Relaxed structures: In0.3125Ga0.6875As/AlP on GaAs(001)

Each layer is strained to the substrate's lattice, and an alloy is one quasirandom cell.

A superlattice of the two layers (Al24As24Ga15In9P24), relaxed in r2SCAN:
96
Lattice="7.9917 0 0 0 7.9917 0 0 0 33.5585" pbc="T T T"
In 0.03 4.009 0.785
Ga 3.964 4.016 0.784
In 0.036 7.977 0.776
In 3.962 7.982 0.785
As 5.9 4.081 2.251
As 5.998 7.906 2.342
As 2.086 3.995 2.374
As 1.996 0.008 2.466
Ga 2.014 2.02 3.841
In 5.982 2.022 3.807
Ga 2.011 5.978 3.823
Ga 5.978 5.972 3.767
As 4.021 5.99 5.222
As 7.965 5.975 5.203
As 0.082 2.008 5.326
As 3.916 1.999 5.346
Ga 4.001 4.032 6.679
Ga 7.985 4.028 6.68
Ga 4 7.953 6.678
Ga 7.984 7.952 6.679
As 1.999 4.096 8.041
As 5.976 0.001 8.127
As 5.99 3.998 8.107
As 2.009 7.89 8.06
Ga 2.015 5.979 9.538
Ga 5.976 5.981 9.543
In 2.019 2.009 9.557
Ga 5.97 2.015 9.553
As 0.012 5.993 10.894
As 7.892 1.992 11.015
As 3.981 5.913 10.983
As 4.09 2.094 11.108
In 0.008 4.035 12.576
Ga 3.998 4.045 12.568
In 0.01 7.946 12.582
In 3.995 7.959 12.578
As 2.095 4.001 14.126
As 5.902 4.119 14.073
As 2.005 0.006 14.23
As 5.996 7.876 14.179
Ga 2.024 2.025 15.597
In 5.98 2.029 15.589
Ga 2.02 5.975 15.592
Ga 5.976 5.969 15.636
As 0.013 5.968 17.014
As 0.097 2.019 17.086
As 3.908 2.004 17.127
As 3.986 5.986 17.055
Al 0.022 7.975 18.436
Al 0.023 4.009 18.478
Al 3.977 4.01 18.491
Al 3.978 7.975 18.477
P 1.996 4.013 19.815
P 5.999 3.997 19.77
P 1.99 7.972 19.795
P 6.005 7.988 19.751
Al 1.996 1.993 21.093
Al 5.998 1.993 21.077
Al 1.996 5.997 21.124
Al 5.998 5.996 21.083
P 4.001 1.994 22.394
P 7.989 1.995 22.398
P 4.007 5.995 22.407
P 7.983 5.994 22.412
Al 4 0.001 23.712
Al 7.989 0.001 23.712
Al 4 3.992 23.713
Al 7.989 3.992 23.712
P 1.997 -0.001 25.016
P 5.995 0.001 25.021
P 1.996 3.994 25.022
P 5.997 3.993 25.026
Al 1.994 1.993 26.331
Al 5.997 1.993 26.331
Al 1.994 5.996 26.331
Al 5.997 5.996 26.331
P 3.998 1.993 27.628
P 7.989 1.987 27.648
P 3.997 5.997 27.632
P 7.99 6.003 27.652
Al 3.998 0.002 28.943
Al 3.999 3.992 28.929
Al 7.987 3.993 28.942
Al 7.987 0.002 28.985
P 2.003 3.988 30.226
P 5.987 3.993 30.248
P 2.021 0.007 30.271
P 5.967 0.002 30.291
Al 2.015 5.973 31.538
Al 2.017 2.019 31.569
Al 5.97 2.019 31.588
Al 5.97 5.973 31.579
P 0.006 2 32.822
P 0.018 5.989 32.791
P 3.984 2.098 32.924
P 3.968 5.899 32.893
